Relaxed structures: Ca2Al2Se5

In Ca2Al2Se5, every Se atom was replaced by S or Te. Each began in the structure of Ca2Al2Se5, and the atoms and the lattice relaxed within its symmetry.

Ca2Al2Se5 (P-3m1), relaxed in HSE06+D3 (VASP):
{"group": "P-3m1", "cell": {"a": 4.006, "c": 16.832}, "sites": [["Al", "2d", "1/3", "2/3", 0.6611], ["Ca", "2d", "1/3", "2/3", 0.105], ["Se", "1a", 0, 0, 0], ["Se", "2d", "1/3", "2/3", 0.3975], ["Se", "2d", "1/3", "2/3", 0.7963]]}

Ca2Al2Se5 (P-3m1), relaxed in rev-vdW-DF2 (VASP):
{"group": "P-3m1", "cell": {"a": 4.022, "c": 16.678}, "sites": [["Al", "2d", "1/3", "2/3", 0.6576], ["Ca", "2d", "1/3", "2/3", 0.1055], ["Se", "1a", 0, 0, 0], ["Se", "2d", "1/3", "2/3", 0.4036], ["Se", "2d", "1/3", "2/3", 0.7954]]}

Ca2Al2Se5 (P-3m1), relaxed in LDA (GPAW):
{"group": "P-3m1", "cell": {"a": 3.954, "c": 16.351}, "sites": [["Al", "2d", "1/3", "2/3", 0.6559], ["Ca", "2d", "1/3", "2/3", 0.1056], ["Se", "1a", 0, 0, 0], ["Se", "2d", "1/3", "2/3", 0.4057], ["Se", "2d", "1/3", "2/3", 0.7949]]}

Ca2Al2Se5 (P-3m1), relaxed in PBEsol+D3(BJ) (SIESTA):
{"group": "P-3m1", "cell": {"a": 3.951, "c": 16.284}, "sites": [["Al", "2d", "1/3", "2/3", 0.654], ["Ca", "2d", "1/3", "2/3", 0.106], ["Se", "1a", 0, 0, 0], ["Se", "2d", "1/3", "2/3", 0.4091], ["Se", "2d", "1/3", "2/3", 0.7944]]}

Ca2Al2S5 (P-3m1), relaxed in rev-vdW-DF2 (VASP):
{"group": "P-3m1", "cell": {"a": 3.836, "c": 15.797}, "sites": [["Al", "2d", "1/3", "2/3", 0.655], ["Ca", "2d", "1/3", "2/3", 0.1071], ["S", "1a", 0, 0, 0], ["S", "2d", "1/3", "2/3", 0.4019], ["S", "2d", "1/3", "2/3", 0.792]]}

Ca2Al2S5 (P-3m1), relaxed in r2SCAN+D3(BJ) (VASP):
{"group": "P-3m1", "cell": {"a": 3.822, "c": 15.789}, "sites": [["Al", "2d", "1/3", "2/3", 0.6549], ["Ca", "2d", "1/3", "2/3", 0.1075], ["S", "1a", 0, 0, 0], ["S", "2d", "1/3", "2/3", 0.4004], ["S", "2d", "1/3", "2/3", 0.7909]]}

Ca2Al2S5 (P-3m1), relaxed in LDA (GPAW):
{"group": "P-3m1", "cell": {"a": 3.783, "c": 15.516}, "sites": [["Al", "2d", "1/3", "2/3", 0.6533], ["Ca", "2d", "1/3", "2/3", 0.1072], ["S", "1a", 0, 0, 0], ["S", "2d", "1/3", "2/3", 0.4043], ["S", "2d", "1/3", "2/3", 0.7916]]}

Ca2Al2S5 (P-3m1), relaxed in PBEsol+D3(BJ) (SIESTA):
{"group": "P-3m1", "cell": {"a": 3.781, "c": 15.442}, "sites": [["Al", "2d", "1/3", "2/3", 0.6512], ["Ca", "2d", "1/3", "2/3", 0.1075], ["S", "1a", 0, 0, 0], ["S", "2d", "1/3", "2/3", 0.4079], ["S", "2d", "1/3", "2/3", 0.7912]]}

Ca2Al2Te5 (P-3m1), relaxed in rev-vdW-DF2 (VASP):
{"group": "P-3m1", "cell": {"a": 4.34, "c": 18.116}, "sites": [["Al", "2d", "1/3", "2/3", 0.6587], ["Ca", "2d", "1/3", "2/3", 0.1038], ["Te", "1a", 0, 0, 0], ["Te", "2d", "1/3", "2/3", 0.4051], ["Te", "2d", "1/3", "2/3", 0.7982]]}

Ca2Al2Te5 (P-3m1), relaxed in LDA (GPAW):
{"group": "P-3m1", "cell": {"a": 4.259, "c": 17.736}, "sites": [["Al", "2d", "1/3", "2/3", 0.6571], ["Ca", "2d", "1/3", "2/3", 0.1039], ["Te", "1a", 0, 0, 0], ["Te", "2d", "1/3", "2/3", 0.4071], ["Te", "2d", "1/3", "2/3", 0.7976]]}

Ca2Al2S5 (P-3m1), held on the lattice of Ca2Al2Se5, relaxed in HSE06+D3 (VASP):
{"group": "P-3m1", "cell": {"a": 4.006, "c": 16.837}, "sites": [["Al", "2d", "1/3", "2/3", 0.6822], ["Ca", "2d", "1/3", "2/3", 0.0988], ["S", "1a", 0, 0, 0], ["S", "2d", "1/3", "2/3", 0.3664], ["S", "2d", "1/3", "2/3", 0.8102]]}

Ca2Al2S5 (P-3m1), held on the lattice of Ca2Al2Se5, relaxed in rev-vdW-DF2 (VASP):
{"group": "P-3m1", "cell": {"a": 4.022, "c": 16.678}, "sites": [["Al", "2d", "1/3", "2/3", 0.6787], ["Ca", "2d", "1/3", "2/3", 0.0995], ["S", "1a", 0, 0, 0], ["S", "2d", "1/3", "2/3", 0.3717], ["S", "2d", "1/3", "2/3", 0.8092]]}

Ca2Al2S5 (P-3m1), held on the lattice of Ca2Al2Se5, relaxed in r2SCAN+D3(BJ) (VASP):
{"group": "P-3m1", "cell": {"a": 3.999, "c": 16.656}, "sites": [["Al", "2d", "1/3", "2/3", 0.6784], ["Ca", "2d", "1/3", "2/3", 0.0999], ["S", "1a", 0, 0, 0], ["S", "2d", "1/3", "2/3", 0.3707], ["S", "2d", "1/3", "2/3", 0.8079]]}

Ca2Al2S5 (P-3m1), held on the lattice of Ca2Al2Se5, relaxed in LDA (GPAW):
{"group": "P-3m1", "cell": {"a": 3.954, "c": 16.353}, "sites": [["Al", "2d", "1/3", "2/3", 0.6773], ["Ca", "2d", "1/3", "2/3", 0.0994], ["S", "1a", 0, 0, 0], ["S", "2d", "1/3", "2/3", 0.3733], ["S", "2d", "1/3", "2/3", 0.8092]]}

Ca2Al2S5 (P-3m1), held on the lattice of Ca2Al2Se5, relaxed in PBEsol+D3(BJ) (SIESTA):
{"group": "P-3m1", "cell": {"a": 3.951, "c": 16.285}, "sites": [["Al", "2d", "1/3", "2/3", 0.6733], ["Ca", "2d", "1/3", "2/3", 0.1006], ["S", "1a", 0, 0, 0], ["S", "2d", "1/3", "2/3", 0.3799], ["S", "2d", "1/3", "2/3", 0.807]]}
